Relaxed surfaces of HfTi2Cr3Ge3 (Pnma)

Miller indices refer to the conventional cell with roughly a = 6.5 Å, b = 11.1 Å, c = 7.7 Å. A slab's termination, or an adsorbate's site, needn't be the most stable one. Unless it was free, the lattice is the bulk crystal's, which may come from another functional.

A (011) slab (24 Cr, 24 Ge, 8 Hf and 16 Ti atoms), relaxed in r2SCAN:
72
Lattice="6.5979 0 0 0 13.4481 0 0 0 26.6639" pbc="T T F"
Ge 1.781 1.463 7.543
Ge 1.517 8.187 7.543
Ti 3.033 5.987 7.743
Ti 0.265 12.711 7.743
Cr 0.92 3.895 7.899
Cr 2.379 10.618 7.899
Ge 5.012 4.372 8.146
Ge 4.885 11.095 8.146
Cr 5.791 1.834 8.18
Cr 4.105 8.558 8.18
Ti 6.353 6.612 8.7
Ti 3.543 13.336 8.7
Hf 3.068 2.981 9.533
Hf 0.231 9.705 9.533
Ge 1.688 5.385 9.862
Ge 1.61 12.109 9.862
Cr 0.854 1.044 9.957
Cr 2.444 7.768 9.957
Cr 4.182 5.724 10.271
Cr 5.714 12.448 10.271
Ge 4.955 1.33 10.543
Ge 4.941 8.054 10.543
Hf 6.307 3.747 10.644
Hf 3.59 10.471 10.644
Ti 3.035 0.049 11.778
Ti 0.263 6.773 11.778
Ge 1.668 2.368 11.937
Ge 1.631 9.093 11.937
Cr 2.465 4.745 12.14
Cr 0.834 11.469 12.14
Cr 4.151 2.77 12.43
Cr 5.745 9.494 12.43
Ge 4.933 5.173 12.635
Ge 4.964 11.897 12.635
Ti 6.342 0.788 12.786
Ti 3.555 7.512 12.786
Ti 0.256 3.825 13.878
Ti 3.043 10.549 13.878
Ge 1.634 6.164 14.029
Ge 1.665 12.888 14.029
Cr 2.446 1.843 14.234
Cr 0.852 8.567 14.234
Cr 5.764 6.592 14.524
Cr 4.133 13.316 14.524
Ge 4.93 2.244 14.727
Ge 4.967 8.969 14.727
Ti 3.562 4.564 14.886
Ti 6.334 11.288 14.886
Hf 0.291 0.866 16.02
Hf 3.008 7.59 16.02
Ge 1.642 3.283 16.121
Ge 1.656 10.007 16.121
Cr 0.883 5.613 16.393
Cr 2.416 12.337 16.393
Cr 5.743 3.569 16.707
Cr 4.153 10.293 16.707
Ge 4.987 5.952 16.802
Ge 4.909 12.676 16.802
Hf 3.53 1.632 17.131
Hf 6.367 8.356 17.131
Ti 3.054 4.725 17.964
Ti 0.244 11.449 17.964
Ge 1.586 0.242 18.518
Cr 0.806 2.779 18.484
Ge 1.713 6.965 18.518
Cr 2.492 9.503 18.484
Cr 5.678 0.718 18.765
Cr 4.218 7.442 18.764
Ti 6.332 5.35 18.921
Ti 3.564 12.074 18.921
Ge 4.816 3.15 19.121
Ge 5.08 9.874 19.121

A (110) slab (24 Cr, 24 Ge, 8 Hf and 16 Ti atoms), relaxed in r2SCAN:
72
Lattice="7.8762 0 0 0 12.7416 0 0 0 25.8664" pbc="T T F"
Ge 6.879 3.263 7.611
Cr 7.282 7.885 7.626
Ge 1.281 9.548 7.645
Hf 5.353 5.587 7.688
Cr 0.359 5.417 8.116
Ti 2.681 7.432 8.163
Cr 4.429 2.888 8.479
Ge 2.781 4.82 8.467
Ge 5.068 11.265 8.627
Ti 6.498 0.838 8.67
Cr 3.499 0.52 8.963
Ti 1.258 2.667 9.032
Cr 7.463 10.681 9.203
Ge 1.047 0.085 9.452
Ti 5.251 8.692 9.483
Ge 6.735 6.5 9.775
Hf 2.663 10.518 9.805
Cr 0.487 8.343 9.877
Hf 6.537 3.861 10.321
Cr 4.331 5.931 10.278
Ge 5 1.566 10.623
Ge 2.888 7.936 10.632
Cr 3.459 3.583 10.774
Ti 1.341 5.714 10.827
Cr 7.432 1.18 11.257
Ti 5.307 11.794 11.31
Ge 1.108 3.161 11.549
Ge 6.78 9.568 11.49
Cr 0.461 11.567 11.688
Ti 2.556 0.903 11.757
Cr 4.415 9.174 12.216
Ti 6.512 7.018 12.261
Ge 4.981 4.781 12.467
Ge 2.865 11.154 12.468
Hf 1.326 8.845 12.683
Cr 3.46 6.709 12.757
Cr 7.398 4.324 13.109
Hf 5.264 2.188 13.183
Ge 1.043 6.252 13.399
Ge 6.804 12.621 13.398
Ti 2.574 4.015 13.605
Cr 0.477 1.86 13.65
Ti 6.494 10.13 14.109
Cr 4.399 12.208 14.178
Ge 5.046 7.871 14.317
Ge 2.842 1.465 14.376
Cr 3.494 9.853 14.609
Ti 1.369 11.981 14.556
Ti 5.279 5.319 15.039
Cr 7.397 7.45 15.092
Ge 6.826 3.097 15.234
Ge 1.062 9.467 15.243
Hf 2.599 7.172 15.545
Cr 0.393 5.102 15.588
Cr 4.425 2.69 15.989
Hf 6.602 0.515 16.062
Ge 2.797 4.534 16.091
Ti 1.313 2.341 16.383
Ge 4.985 10.948 16.414
Cr 3.525 0.353 16.664
Ti 5.197 8.367 16.834
Cr 7.437 10.513 16.903
Ti 2.56 10.194 17.197
Ge 1.13 12.509 17.239
Ge 6.719 6.212 17.399
Cr 0.491 8.144 17.387
Ti 6.619 3.6 17.703
Cr 4.298 5.615 17.75
Ge 5.219 1.486 18.221
Cr 3.343 3.147 18.24
Hf 1.415 5.446 18.178
Ge 2.942 7.77 18.255

A (010) slab (24 Cr, 24 Ge, 8 Hf and 16 Ti atoms), relaxed in r2SCAN:
72
Lattice="6.5979 0 0 0 7.8762 0 0 0 35.0977" pbc="T T F"
Ge 4.896 0.959 7.389
Ge 1.597 2.979 7.389
Cr 0.803 0.444 7.473
Cr 4.102 3.494 7.473
Ti 0.364 5.25 7.81
Ti 3.663 6.565 7.81
Hf 3.027 1.364 9.313
Hf 6.326 2.574 9.313
Cr 2.413 4.423 9.422
Ge 4.93 4.98 9.418
Ge 1.631 6.835 9.418
Cr 5.712 7.391 9.422
Ge 4.946 1.097 11.228
Ge 1.647 2.841 11.228
Ti 0.274 5.267 11.217
Ti 3.573 6.547 11.217
Cr 0.835 0.479 11.251
Cr 4.134 3.46 11.251
Ti 3.038 1.335 13.008
Ti 6.337 2.603 13.008
Cr 2.45 4.398 12.982
Ge 4.937 5.033 12.958
Ge 1.638 6.782 12.958
Cr 5.749 7.417 12.982
Cr 0.86 0.452 14.799
Ge 4.975 1.115 14.817
Ge 1.676 2.823 14.817
Cr 4.159 3.486 14.799
Hf 0.266 5.265 14.827
Hf 3.565 6.549 14.827
Ti 3.045 1.344 16.634
Ti 6.344 2.594 16.634
Cr 2.451 4.402 16.631
Cr 5.75 7.412 16.631
Ge 4.932 5.01 16.688
Ge 1.633 6.804 16.688
Ge 4.965 1.072 18.41
Ge 1.666 2.866 18.41
Cr 0.848 0.464 18.466
Cr 4.147 3.474 18.466
Ti 0.254 5.282 18.463
Ti 3.553 6.532 18.463
Hf 3.032 1.327 20.271
Hf 6.331 2.611 20.271
Cr 2.439 4.39 20.299
Ge 4.922 5.053 20.281
Ge 1.623 6.761 20.281
Cr 5.738 7.424 20.299
Cr 0.849 0.459 22.115
Ge 4.96 1.094 22.14
Ge 1.661 2.844 22.14
Cr 4.148 3.479 22.115
Ti 0.261 5.274 22.089
Ti 3.56 6.541 22.089
Cr 2.464 4.417 23.847
Cr 5.763 7.398 23.847
Ti 3.025 1.329 23.881
Ti 6.324 2.609 23.881
Ge 4.951 5.035 23.87
Ge 1.652 6.779 23.87
Cr 0.886 0.485 25.675
Ge 4.966 1.042 25.68
Ge 1.667 2.897 25.68
Cr 4.185 3.453 25.675
Hf 0.271 5.302 25.785
Hf 3.57 6.512 25.785
Ti 2.935 1.312 27.287
Ti 6.234 2.626 27.287
Cr 2.495 4.383 27.624
Cr 5.794 7.432 27.624
Ge 5 4.897 27.708
Ge 1.701 6.918 27.708

A (001) slab (24 Cr, 24 Ge, 8 Hf and 16 Ti atoms, net moment 0.7 μB), relaxed in r2SCAN with the first 27 atoms held:
72
Lattice="6.5979 0 0 0 10.9003 0 0 0 30.1341" pbc="T T F"
Cr 2.439 2.725 12.35
Cr 2.453 6.37 12.363
Cr 2.453 9.98 12.363
Ge 4.924 2.725 13.026
Ge 4.932 6.302 12.981
Ge 4.932 10.049 12.981
Ti 0.257 0.908 13.237
Ti 0.257 4.542 13.237
Hf 0.263 8.175 13.227
Ti 3.556 0.908 14.501
Ti 3.556 4.542 14.501
Hf 3.562 8.175 14.512
Ge 1.625 2.725 14.713
Ge 1.633 6.302 14.758
Ge 1.633 10.049 14.758
Cr 5.738 2.725 15.389
Cr 5.752 6.37 15.376
Cr 5.752 9.98 15.376
Cr 0.846 0.92 16.301
Cr 0.846 4.53 16.301
Cr 0.86 8.175 16.288
Ge 4.965 0.851 16.919
Ge 4.965 4.599 16.919
Ge 4.973 8.175 16.964
Hf 3.036 2.725 17.165
Ti 3.042 6.358 17.176
Ti 3.042 9.992 17.176
Cr 5.702 6.549 7.412
Cr 5.702 9.802 7.412
Cr 6.404 2.725 7.609
Cr 0.869 0.53 8.449
Cr 0.869 4.92 8.449
Cr 0.851 8.175 8.414
Ge 4.907 0.866 8.878
Ge 4.907 4.585 8.878
Ge 4.903 8.175 9.128
Hf 2.914 2.725 9.239
Ti 3.069 6.372 9.48
Ti 3.069 9.978 9.48
Hf 6.326 2.725 10.498
Ti 6.299 6.353 10.577
Ti 6.299 9.998 10.577
Ge 1.646 8.175 10.808
Ge 1.654 0.865 10.853
Ge 1.654 4.585 10.853
Cr 4.168 0.948 11.39
Cr 4.168 4.503 11.39
Cr 4.143 8.175 11.494
Hf 6.324 2.725 18.477
Ti 6.317 6.357 18.49
Ti 6.317 9.993 18.49
Ge 1.651 8.175 18.635
Ge 1.668 0.842 18.679
Ge 1.668 4.609 18.679
Cr 4.153 0.877 19.331
Cr 4.153 4.573 19.331
Cr 4.153 8.175 19.354
Cr 2.455 2.725 20.154
Cr 2.457 6.402 20.207
Cr 2.457 9.949 20.207
Ti 0.291 0.901 21.037
Ge 4.937 2.725 21.007
Ti 0.291 4.549 21.037
Ge 4.917 6.314 21.024
Ge 4.917 10.037 21.024
Hf 0.28 8.175 21.134
Ti 3.3 0.958 22.084
Ti 3.3 4.492 22.084
Hf 3.331 8.175 22.275
Ge 1.505 2.725 22.529
Ge 1.53 6.247 22.631
Ge 1.53 10.104 22.631
